Relaxed structures from a DFT study of Ta(CH3NCH2)(N(CH3)2) adsorbed on N-terminated ε-TaN(10-11)

They can include metastable forms and reference structures, such as a clean host or a free molecule. Learned potentials proposed many of the starting structures, and made any amorphous part.

A slab (C4H11N50Ta49), relaxed in rev-vdW-DF2 with the first 56 atoms held:
114
Lattice="10.7408 0 0 0 10.4199 0 0 0 27.5" pbc="T T F"
N 3.712 1.023 6
N 9.083 3.628 6
N 3.712 6.233 6
N 9.083 8.838 6
Ta 5.541 0 6.553
Ta 0.17 2.605 6.553
Ta 5.541 5.21 6.553
Ta 0.17 7.815 6.553
Ta 2.224 0 6.961
N 7.594 0.559 6.961
Ta 7.594 2.605 6.961
N 2.224 3.164 6.961
Ta 2.224 5.21 6.961
N 7.594 5.769 6.961
Ta 7.594 7.815 6.961
N 2.224 8.374 6.961
Ta 9.648 0 7.369
Ta 4.277 2.605 7.369
Ta 9.648 5.21 7.369
Ta 4.277 7.815 7.369
N 0.735 1.023 7.922
N 6.106 3.628 7.922
N 0.735 6.233 7.922
N 6.106 8.838 7.922
N 5.292 1.023 8.447
N 10.662 3.628 8.447
N 5.292 6.233 8.447
N 10.662 8.838 8.447
Ta 7.12 0 9
Ta 1.75 2.605 9
Ta 7.12 5.21 9
Ta 1.75 7.815 9
Ta 3.803 0 9.408
N 9.174 0.559 9.408
Ta 9.174 2.605 9.408
N 3.803 3.164 9.408
Ta 3.803 5.21 9.408
N 9.174 5.769 9.408
Ta 9.174 7.815 9.408
N 3.803 8.374 9.408
Ta 0.486 0 9.816
Ta 5.857 2.605 9.816
Ta 0.486 5.21 9.816
Ta 5.857 7.815 9.816
N 2.315 1.023 10.369
N 7.685 3.628 10.369
N 2.315 6.233 10.369
N 7.685 8.838 10.369
N 6.872 1.023 10.894
N 1.501 3.628 10.894
N 6.872 6.233 10.894
N 1.501 8.838 10.894
Ta 8.7 0 11.447
Ta 3.33 2.605 11.447
Ta 8.7 5.21 11.447
Ta 3.33 7.815 11.447
N 0.019 0.571 11.812
Ta 5.385 10.416 11.839
Ta 0.01 2.605 11.858
N 5.388 3.159 11.858
Ta 5.391 5.199 11.852
N 0.012 5.764 11.87
Ta 0.019 7.807 11.866
N 5.381 8.377 11.854
Ta 7.454 2.615 12.282
Ta 2.065 5.215 12.267
Ta 7.445 7.807 12.254
Ta 2.079 10.407 12.261
N 3.92 1.022 12.799
N 9.263 3.627 12.825
N 3.899 6.23 12.789
N 9.271 8.834 12.803
N 8.412 1 13.308
N 3.045 3.612 13.337
N 8.426 6.205 13.367
N 3.018 8.789 13.354
Ta 10.356 0.007 13.845
Ta 5 2.608 13.947
Ta 10.361 5.196 13.945
Ta 4.96 7.84 13.913
Ta 1.501 2.587 14.246
N 6.974 8.37 14.23
N 1.646 0.573 14.299
N 7.009 3.203 14.336
Ta 6.848 5.209 14.269
N 1.627 5.851 14.317
Ta 1.416 7.867 14.319
Ta 6.989 10.394 14.427
Ta 3.76 0.029 14.603
Ta 3.716 5.247 14.591
Ta 9.066 2.481 14.725
Ta 8.989 7.836 14.691
N 0.031 3.549 15.133
N 5.376 0.988 15.191
N 5.355 6.191 15.161
N 10.656 8.937 15.297
Ta 9.113 10.324 16.319
H 6.287 8.966 16.438
N 8.361 8.347 16.722
C 7.267 9.294 16.835
N 8.98 1.962 16.923
H 6.868 2.206 16.967
H 0.317 1.77 17.373
C 7.745 2.45 17.581
H 7.794 3.546 17.721
H 9.704 7.088 17.748
C 10.155 2.271 17.767
H 10.376 3.352 17.762
C 8.709 7.533 17.891
H 7.117 9.661 17.877
H 7.974 6.719 18.025
H 7.622 1.989 18.579
H 9.987 1.937 18.807
H 8.723 8.142 18.814

A slab (C4H11N50Ta49), relaxed in rev-vdW-DF2 with the first 56 atoms held:
114
Lattice="10.7408 0 0 0 10.4199 0 0 0 27.5" pbc="T T F"
N 3.712 1.023 6
N 9.083 3.628 6
N 3.712 6.233 6
N 9.083 8.838 6
Ta 5.541 0 6.553
Ta 0.17 2.605 6.553
Ta 5.541 5.21 6.553
Ta 0.17 7.815 6.553
Ta 2.224 0 6.961
N 7.594 0.559 6.961
Ta 7.594 2.605 6.961
N 2.224 3.164 6.961
Ta 2.224 5.21 6.961
N 7.594 5.769 6.961
Ta 7.594 7.815 6.961
N 2.224 8.374 6.961
Ta 9.648 0 7.369
Ta 4.277 2.605 7.369
Ta 9.648 5.21 7.369
Ta 4.277 7.815 7.369
N 0.735 1.023 7.922
N 6.106 3.628 7.922
N 0.735 6.233 7.922
N 6.106 8.838 7.922
N 5.292 1.023 8.447
N 10.662 3.628 8.447
N 5.292 6.233 8.447
N 10.662 8.838 8.447
Ta 7.12 0 9
Ta 1.75 2.605 9
Ta 7.12 5.21 9
Ta 1.75 7.815 9
Ta 3.803 0 9.408
N 9.174 0.559 9.408
Ta 9.174 2.605 9.408
N 3.803 3.164 9.408
Ta 3.803 5.21 9.408
N 9.174 5.769 9.408
Ta 9.174 7.815 9.408
N 3.803 8.374 9.408
Ta 0.486 0 9.816
Ta 5.857 2.605 9.816
Ta 0.486 5.21 9.816
Ta 5.857 7.815 9.816
N 2.315 1.023 10.369
N 7.685 3.628 10.369
N 2.315 6.233 10.369
N 7.685 8.838 10.369
N 6.872 1.023 10.894
N 1.501 3.628 10.894
N 6.872 6.233 10.894
N 1.501 8.838 10.894
Ta 8.7 0 11.447
Ta 3.33 2.605 11.447
Ta 8.7 5.21 11.447
Ta 3.33 7.815 11.447
Ta 5.385 5.206 11.839
N 0.019 5.781 11.812
N 0.012 0.555 11.87
Ta 0.019 2.597 11.866
N 5.382 3.167 11.854
Ta 0.01 7.815 11.858
N 5.388 8.368 11.858
Ta 5.391 10.409 11.852
Ta 2.065 0.005 12.267
Ta 7.445 2.597 12.254
Ta 2.079 5.197 12.261
Ta 7.454 7.825 12.282
N 3.899 1.02 12.789
N 9.271 3.624 12.803
N 3.92 6.232 12.799
N 9.263 8.837 12.825
N 8.412 6.21 13.308
N 3.045 8.822 13.337
N 8.426 0.995 13.367
N 3.018 3.579 13.354
Ta 10.355 5.217 13.845
Ta 4.96 2.63 13.913
Ta 5 7.818 13.947
Ta 10.361 10.406 13.946
N 6.974 3.16 14.23
Ta 1.501 7.797 14.246
N 1.627 0.641 14.317
Ta 1.416 2.658 14.319
N 1.646 5.782 14.299
N 7.009 8.413 14.336
Ta 6.848 10.419 14.269
Ta 6.99 5.184 14.427
Ta 3.717 0.037 14.591
Ta 3.759 5.239 14.603
Ta 8.99 2.626 14.691
Ta 9.067 7.691 14.725
N 0.032 8.759 15.133
N 5.355 0.981 15.161
N 5.376 6.198 15.191
N 10.657 3.728 15.297
Ta 9.114 5.115 16.319
H 6.29 3.754 16.438
N 8.364 3.137 16.723
C 7.269 4.082 16.836
N 8.98 7.173 16.923
H 6.868 7.419 16.963
H 0.319 6.997 17.372
C 7.745 7.659 17.581
H 7.795 8.754 17.726
H 9.709 1.882 17.752
C 10.152 7.486 17.77
H 10.362 8.569 17.775
C 8.712 2.326 17.893
H 7.117 4.449 17.878
H 7.98 1.51 18.028
H 7.618 7.192 18.576
H 8.723 2.936 18.816
H 9.987 7.143 18.807

A slab (C4H11N50Ta49), relaxed in rev-vdW-DF2 with the first 56 atoms held:
114
Lattice="10.7408 0 0 0 10.4199 0 0 0 27.5" pbc="T T F"
N 3.712 1.023 6
N 9.083 3.628 6
N 3.712 6.233 6
N 9.083 8.838 6
Ta 5.541 0 6.553
Ta 0.17 2.605 6.553
Ta 5.541 5.21 6.553
Ta 0.17 7.815 6.553
Ta 2.224 0 6.961
N 7.594 0.559 6.961
Ta 7.594 2.605 6.961
N 2.224 3.164 6.961
Ta 2.224 5.21 6.961
N 7.594 5.769 6.961
Ta 7.594 7.815 6.961
N 2.224 8.374 6.961
Ta 9.648 0 7.369
Ta 4.277 2.605 7.369
Ta 9.648 5.21 7.369
Ta 4.277 7.815 7.369
N 0.735 1.023 7.922
N 6.106 3.628 7.922
N 0.735 6.233 7.922
N 6.106 8.838 7.922
N 5.292 1.023 8.447
N 10.662 3.628 8.447
N 5.292 6.233 8.447
N 10.662 8.838 8.447
Ta 7.12 0 9
Ta 1.75 2.605 9
Ta 7.12 5.21 9
Ta 1.75 7.815 9
Ta 3.803 0 9.408
N 9.174 0.559 9.408
Ta 9.174 2.605 9.408
N 3.803 3.164 9.408
Ta 3.803 5.21 9.408
N 9.174 5.769 9.408
Ta 9.174 7.815 9.408
N 3.803 8.374 9.408
Ta 0.486 0 9.816
Ta 5.857 2.605 9.816
Ta 0.486 5.21 9.816
Ta 5.857 7.815 9.816
N 2.315 1.023 10.369
N 7.685 3.628 10.369
N 2.315 6.233 10.369
N 7.685 8.838 10.369
N 6.872 1.023 10.894
N 1.501 3.628 10.894
N 6.872 6.233 10.894
N 1.501 8.838 10.894
Ta 8.7 0 11.447
Ta 3.33 2.605 11.447
Ta 8.7 5.21 11.447
Ta 3.33 7.815 11.447
Ta 0.014 7.812 11.84
N 5.386 8.385 11.811
Ta 5.38 0 11.86
N 0.018 0.555 11.857
Ta 0.021 2.595 11.852
N 5.385 3.157 11.87
Ta 5.393 5.199 11.866
N 0.011 5.773 11.854
Ta 2.084 0.006 12.287
Ta 7.437 2.61 12.267
Ta 2.073 5.202 12.251
Ta 7.447 7.802 12.26
N 3.892 1.019 12.828
N 9.271 3.629 12.788
N 3.903 6.226 12.8
N 9.287 8.839 12.797
N 8.419 1.009 13.338
N 3.033 8.801 13.322
N 3.059 3.602 13.362
N 8.39 6.187 13.351
Ta 4.986 7.817 13.84
Ta 10.373 0.009 13.946
Ta 4.991 2.594 13.944
Ta 10.331 5.239 13.916
N 1.607 5.765 14.229
Ta 6.874 10.406 14.241
N 1.643 0.604 14.341
Ta 1.482 2.609 14.265
N 7 3.243 14.319
Ta 6.804 5.26 14.327
N 7.016 8.389 14.3
Ta 1.589 7.778 14.471
Ta 9.091 2.65 14.591
Ta 9.118 7.854 14.6
Ta 3.637 5.264 14.665
Ta 3.702 10.285 14.719
N 5.406 0.947 15.131
N 10.731 3.595 15.164
N 10.716 8.825 15.202
N 5.311 6.328 15.318
Ta 3.82 7.739 16.325
H 2.094 4.96 16.417
N 1.862 7.099 16.652
C 2.641 5.872 16.76
N 3.672 9.778 16.925
H 1.673 10.41 17.123
H 5.618 8.939 17.236
H 5.546 0.26 17.449
H 0.538 8.406 17.637
C 4.957 9.764 17.633
C 2.621 0.06 17.676
H 0.1 6.678 17.724
C 0.943 7.393 17.748
H 2.878 1.127 17.799
H 2.977 5.656 17.797
H 1.445 7.3 18.73
H 4.826 9.587 18.715
H 2.482 10.037 18.68

A slab (C4H11N50Ta49), relaxed in rev-vdW-DF2 with the first 56 atoms held:
114
Lattice="10.7408 0 0 0 10.4199 0 0 0 27.5" pbc="T T F"
N 3.712 1.023 6
N 9.083 3.628 6
N 3.712 6.233 6
N 9.083 8.838 6
Ta 5.541 0 6.553
Ta 0.17 2.605 6.553
Ta 5.541 5.21 6.553
Ta 0.17 7.815 6.553
Ta 2.224 0 6.961
N 7.594 0.559 6.961
Ta 7.594 2.605 6.961
N 2.224 3.164 6.961
Ta 2.224 5.21 6.961
N 7.594 5.769 6.961
Ta 7.594 7.815 6.961
N 2.224 8.374 6.961
Ta 9.648 0 7.369
Ta 4.277 2.605 7.369
Ta 9.648 5.21 7.369
Ta 4.277 7.815 7.369
N 0.735 1.023 7.922
N 6.106 3.628 7.922
N 0.735 6.233 7.922
N 6.106 8.838 7.922
N 5.292 1.023 8.447
N 10.662 3.628 8.447
N 5.292 6.233 8.447
N 10.662 8.838 8.447
Ta 7.12 0 9
Ta 1.75 2.605 9
Ta 7.12 5.21 9
Ta 1.75 7.815 9
Ta 3.803 0 9.408
N 9.174 0.559 9.408
Ta 9.174 2.605 9.408
N 3.803 3.164 9.408
Ta 3.803 5.21 9.408
N 9.174 5.769 9.408
Ta 9.174 7.815 9.408
N 3.803 8.374 9.408
Ta 0.486 0 9.816
Ta 5.857 2.605 9.816
Ta 0.486 5.21 9.816
Ta 5.857 7.815 9.816
N 2.315 1.023 10.369
N 7.685 3.628 10.369
N 2.315 6.233 10.369
N 7.685 8.838 10.369
N 6.872 1.023 10.894
N 1.501 3.628 10.894
N 6.872 6.233 10.894
N 1.501 8.838 10.894
Ta 8.7 0 11.447
Ta 3.33 2.605 11.447
Ta 8.7 5.21 11.447
Ta 3.33 7.815 11.447
N 0.024 0.561 11.844
Ta 0.022 2.594 11.851
N 5.383 3.151 11.859
Ta 5.396 5.191 11.851
N 0.014 5.769 11.859
Ta 0.018 7.811 11.857
N 5.373 8.362 11.857
Ta 5.388 10.405 11.851
Ta 7.437 2.617 12.266
Ta 2.074 5.205 12.267
Ta 7.421 7.808 12.271
Ta 2.077 10.407 12.274
N 3.896 1.026 12.785
N 9.277 3.627 12.804
N 3.917 6.222 12.795
N 9.258 8.846 12.796
N 8.406 1.021 13.323
N 3.034 3.593 13.333
N 8.421 6.222 13.346
N 3.048 8.77 13.358
Ta 10.282 0.058 13.896
Ta 4.979 2.587 13.931
Ta 10.349 5.237 13.938
Ta 4.967 7.791 13.931
Ta 6.884 10.407 14.25
N 1.61 0.547 14.297
Ta 1.501 2.603 14.304
N 7.007 3.196 14.316
Ta 6.875 5.2 14.277
N 1.654 5.79 14.329
Ta 1.498 7.791 14.291
N 6.989 8.375 14.346
Ta 9.102 2.644 14.606
Ta 3.729 5.203 14.595
Ta 9.07 7.875 14.585
Ta 3.697 10.371 14.647
N 5.431 0.968 15.115
N 0.017 3.608 15.15
N 5.368 6.154 15.175
N 10.7 8.878 15.275
Ta 1.256 9.998 16.287
C 4.285 8.947 16.369
H 3.91 7.939 16.577
N 3.341 9.994 16.73
H 5.278 9.117 16.811
H 4.721 0.98 17.529
H 9.603 9.926 17.703
C 3.757 0.513 17.788
H 3.009 1.32 17.878
N 0.84 9.269 18.099
H 9.72 8.293 18.431
C 10.16 9.312 18.431
H 2.654 8.436 18.767
H 3.834 10.41 18.755
C 1.605 8.524 19.08
H 1.198 7.502 19.196
H 9.997 9.758 19.43
H 1.569 9.009 20.075

A slab (C4H11N50Ta49), relaxed in rev-vdW-DF2 with the first 56 atoms held:
114
Lattice="10.7408 0 0 0 10.4199 0 0 0 27.5" pbc="T T F"
N 3.712 1.023 6
N 9.083 3.628 6
N 3.712 6.233 6
N 9.083 8.838 6
Ta 5.541 0 6.553
Ta 0.17 2.605 6.553
Ta 5.541 5.21 6.553
Ta 0.17 7.815 6.553
Ta 2.224 0 6.961
N 7.594 0.559 6.961
Ta 7.594 2.605 6.961
N 2.224 3.164 6.961
Ta 2.224 5.21 6.961
N 7.594 5.769 6.961
Ta 7.594 7.815 6.961
N 2.224 8.374 6.961
Ta 9.648 0 7.369
Ta 4.277 2.605 7.369
Ta 9.648 5.21 7.369
Ta 4.277 7.815 7.369
N 0.735 1.023 7.922
N 6.106 3.628 7.922
N 0.735 6.233 7.922
N 6.106 8.838 7.922
N 5.292 1.023 8.447
N 10.662 3.628 8.447
N 5.292 6.233 8.447
N 10.662 8.838 8.447
Ta 7.12 0 9
Ta 1.75 2.605 9
Ta 7.12 5.21 9
Ta 1.75 7.815 9
Ta 3.803 0 9.408
N 9.174 0.559 9.408
Ta 9.174 2.605 9.408
N 3.803 3.164 9.408
Ta 3.803 5.21 9.408
N 9.174 5.769 9.408
Ta 9.174 7.815 9.408
N 3.803 8.374 9.408
Ta 0.486 0 9.816
Ta 5.857 2.605 9.816
Ta 0.486 5.21 9.816
Ta 5.857 7.815 9.816
N 2.315 1.023 10.369
N 7.685 3.628 10.369
N 2.315 6.233 10.369
N 7.685 8.838 10.369
N 6.872 1.023 10.894
N 1.501 3.628 10.894
N 6.872 6.233 10.894
N 1.501 8.838 10.894
Ta 8.7 0 11.447
Ta 3.33 2.605 11.447
Ta 8.7 5.21 11.447
Ta 3.33 7.815 11.447
N 0.006 5.761 11.847
N 5.396 8.377 11.84
N 0.01 0.542 11.86
Ta 0.025 2.58 11.85
N 5.382 3.16 11.859
Ta 5.395 5.202 11.866
Ta 0.014 7.805 11.853
Ta 5.391 10.411 11.856
Ta 2.061 0.005 12.265
Ta 7.44 2.602 12.269
Ta 2.06 5.202 12.269
Ta 7.456 7.803 12.282
N 3.901 1.023 12.805
N 9.283 3.616 12.787
N 3.884 6.232 12.788
N 9.269 8.838 12.792
N 8.408 0.994 13.327
N 3.03 8.829 13.32
N 3.052 3.614 13.353
N 8.424 6.19 13.362
Ta 4.98 2.626 13.941
Ta 10.363 5.189 13.916
Ta 4.902 7.857 13.872
Ta 10.345 10.39 13.943
Ta 6.87 0.031 14.299
N 1.628 0.579 14.319
Ta 1.503 2.591 14.271
N 7.025 3.171 14.341
Ta 6.885 5.187 14.28
N 1.632 5.774 14.343
Ta 1.494 7.796 14.264
N 6.967 8.407 14.334
Ta 3.719 0.025 14.597
Ta 9.099 2.62 14.594
Ta 3.729 5.272 14.586
Ta 9.057 7.757 14.728
N 5.369 0.995 15.166
N 0.006 3.567 15.163
N 0.041 8.771 15.152
N 5.389 6.261 15.306
Ta 6.549 7.653 16.239
N 8.703 7.38 16.785
H 8.255 5.28 16.907
C 7.907 6.261 17.26
H 9.776 9.074 17.485
N 6.19 9.029 17.65
H 4.372 7.933 17.732
H 7.815 10.361 17.761
H 6.212 0.699 17.913
C 9.415 8.105 17.851
H 4.177 9.697 17.87
H 10.289 7.506 18.16
C 4.835 8.848 18.154
C 6.811 10.229 18.183
H 7.78 6.262 18.357
H 8.763 8.252 18.727
H 4.824 8.752 19.256
H 6.885 10.184 19.287
